Relaxed structures: FrYTe2

In FrYTe2, every Y atom was replaced by Al or Lu. Each began in the structure of FrYTe2, and the atoms and the lattice relaxed within its symmetry.

FrYTe2 (P63/mmc), relaxed in r2SCAN (our DFT code):
{"group": "P6_3/mmc", "cell": {"a": 4.55, "c": 18.141}, "sites": [["Fr", "2c", "1/3", "2/3", 0.25], ["Te", "4f", "1/3", "2/3", 0.593], ["Y", "2a", 0, 0, 0]]}

FrYTe2 (P63/mmc), relaxed in optB86b-vdW (VASP):
{"group": "P6_3/mmc", "cell": {"a": 4.493, "c": 17.98}, "sites": [["Fr", "2c", "1/3", "2/3", 0.25], ["Te", "4f", "1/3", "2/3", 0.5945], ["Y", "2a", 0, 0, 0]]}

FrYTe2 (P63/mmc), relaxed in mBEEF (VASP):
{"group": "P6_3/mmc", "cell": {"a": 4.594, "c": 18.15}, "sites": [["Fr", "2c", "1/3", "2/3", 0.25], ["Te", "4f", "1/3", "2/3", 0.5922], ["Y", "2a", 0, 0, 0]]}

FrYTe2 (P63/mmc), relaxed in HISS (our DFT code):
{"group": "P6_3/mmc", "cell": {"a": 4.541, "c": 18.001}, "sites": [["Fr", "2c", "1/3", "2/3", 0.25], ["Te", "4f", "1/3", "2/3", 0.5933], ["Y", "2a", 0, 0, 0]]}

FrAlTe2 (P63/mmc), relaxed in PBEsol (our DFT code):
{"group": "P6_3/mmc", "cell": {"a": 4.168, "c": 17.694}, "sites": [["Al", "2a", 0, 0, 0], ["Fr", "2c", "1/3", "2/3", 0.25], ["Te", "4f", "1/3", "2/3", 0.5848]]}

FrAlTe2 (P63/mmc), relaxed in mBEEF (VASP):
{"group": "P6_3/mmc", "cell": {"a": 4.224, "c": 17.96}, "sites": [["Al", "2a", 0, 0, 0], ["Fr", "2c", "1/3", "2/3", 0.25], ["Te", "4f", "1/3", "2/3", 0.582]]}

FrAlTe2 (P63/mmc), relaxed in HSE06 (VASP):
{"group": "P6_3/mmc", "cell": {"a": 4.202, "c": 17.886}, "sites": [["Al", "2a", 0, 0, 0], ["Fr", "2c", "1/3", "2/3", 0.25], ["Te", "4f", "1/3", "2/3", 0.5833]]}

FrLuTe2 (P63/mmc), relaxed in optB86b-vdW (VASP):
{"group": "P6_3/mmc", "cell": {"a": 4.429, "c": 17.935}, "sites": [["Fr", "2c", "1/3", "2/3", 0.25], ["Lu", "2a", 0, 0, 0], ["Te", "4f", "1/3", "2/3", 0.5928]]}

FrLuTe2 (P63/mmc), relaxed in r2SCAN+SOC (our DFT code):
{"group": "P6_3/mmc", "cell": {"a": 4.468, "c": 18.083}, "sites": [["Fr", "2c", "1/3", "2/3", 0.25], ["Lu", "2a", 0, 0, 0], ["Te", "4f", "1/3", "2/3", 0.5914]]}

FrLuTe2 (P63/mmc), relaxed in mBEEF (VASP):
{"group": "P6_3/mmc", "cell": {"a": 4.5, "c": 18.077}, "sites": [["Fr", "2c", "1/3", "2/3", 0.25], ["Lu", "2a", 0, 0, 0], ["Te", "4f", "1/3", "2/3", 0.5896]]}

FrLuTe2 (P63/mmc), relaxed in HISS (our DFT code):
{"group": "P6_3/mmc", "cell": {"a": 4.479, "c": 17.967}, "sites": [["Fr", "2c", "1/3", "2/3", 0.25], ["Lu", "2a", 0, 0, 0], ["Te", "4f", "1/3", "2/3", 0.5918]]}
